Relaxed surfaces of Ti3Bi2K2O10 (Aea2)

Miller indices refer to the conventional cell with roughly a = 5.5 Å, b = 29.6 Å, c = 5.5 Å. A slab's termination, or an adsorbate's site, needn't be the most stable one. Unless it was free, the lattice is the bulk crystal's, which may come from another functional.

A (010) slab (4 Bi, 4 K, 20 O and 6 Ti atoms), relaxed in r2SCAN+rVV10:
34
Lattice="5.4644 0 0 0 5.5301 0 0 0 27.9228" pbc="T T F"
K 2.77 2.753 7.784
K 5.427 5.518 7.784
O 0.112 2.764 8.033
O 2.621 5.529 8.033
Ti 5.461 2.764 9.759
Ti 2.736 5.529 9.759
O 4.304 1.094 9.966
O 3.893 3.859 9.966
O 1.46 1.398 10.277
O 1.272 4.163 10.277
Bi 5.446 0.328 11.796
Bi 2.75 3.093 11.796
O 5.094 2.521 12.057
O 3.103 5.286 12.057
O 1.336 1.221 13.673
O 1.396 3.986 13.673
Ti 2.732 0.066 13.961
Ti 0 2.831 13.961
O 4.128 1.221 14.25
O 4.068 3.986 14.25
O 0.371 2.521 15.865
O 2.361 5.286 15.865
Bi 0.018 0.328 16.127
Bi 2.714 3.093 16.127
O 4.004 1.398 17.645
O 4.192 4.163 17.645
O 1.161 1.094 17.957
O 1.572 3.859 17.957
Ti 0.004 2.764 18.164
Ti 2.729 5.529 18.164
O 5.353 2.764 19.889
O 2.844 5.529 19.889
K 2.695 2.753 20.138
K 0.037 5.518 20.138

A (010) slab (8 Bi, 8 K, 40 O and 12 Ti atoms), relaxed in r2SCAN+rVV10 with the first 40 atoms held:
68
Lattice="5.4644 0 0 0 5.5301 0 0 0 42.745" pbc="T T F"
O 1.338 1.222 13.675
O 1.395 3.987 13.675
Ti 2.732 0.066 13.961
Ti 0 2.831 13.961
O 4.127 1.222 14.248
O 4.07 3.987 14.248
O 0.366 2.522 15.864
O 2.366 5.287 15.864
Bi 0.019 0.324 16.125
Bi 2.714 3.089 16.125
O 4.011 1.393 17.639
O 4.186 4.158 17.639
O 1.175 1.108 17.951
O 1.558 3.873 17.951
Ti 2.729 0 18.158
Ti 0.003 2.765 18.158
O 5.346 2.761 19.886
O 2.85 5.526 19.886
K 2.682 2.747 20.143
K 0.05 5.512 20.143
K 5.414 2.747 22.602
K 2.782 5.512 22.602
O 2.614 2.761 22.859
O 0.118 5.526 22.859
Ti 5.461 0 24.587
Ti 2.736 2.765 24.587
O 3.907 1.108 24.794
O 4.29 3.873 24.794
O 1.278 1.393 25.106
O 1.454 4.158 25.106
Bi 2.751 0.324 26.62
Bi 5.446 3.089 26.62
O 3.098 2.522 26.881
O 5.098 5.287 26.881
O 1.395 1.222 28.497
O 1.338 3.987 28.497
Ti 0 0.066 28.784
Ti 2.732 2.831 28.784
O 4.07 1.222 29.07
O 4.127 3.987 29.07
K 2.77 2.753 7.784
K 5.427 5.518 7.784
O 0.112 2.764 8.033
O 2.621 5.529 8.033
Ti 5.461 2.764 9.759
Ti 2.736 5.529 9.759
O 4.304 1.094 9.966
O 3.893 3.859 9.966
O 1.46 1.398 10.277
O 1.272 4.163 10.277
Bi 5.446 0.328 11.796
Bi 2.75 3.093 11.796
O 5.094 2.521 12.057
O 3.103 5.286 12.057
O 2.361 2.521 30.688
O 0.371 5.286 30.688
Bi 2.714 0.328 30.949
Bi 0.018 3.093 30.949
O 4.192 1.398 32.468
O 4.004 4.163 32.468
O 1.572 1.094 32.779
O 1.161 3.859 32.779
Ti 2.729 2.764 32.986
Ti 0.004 5.529 32.986
O 2.844 2.764 34.712
O 5.353 5.529 34.712
K 0.037 2.753 34.961
K 2.695 5.518 34.961
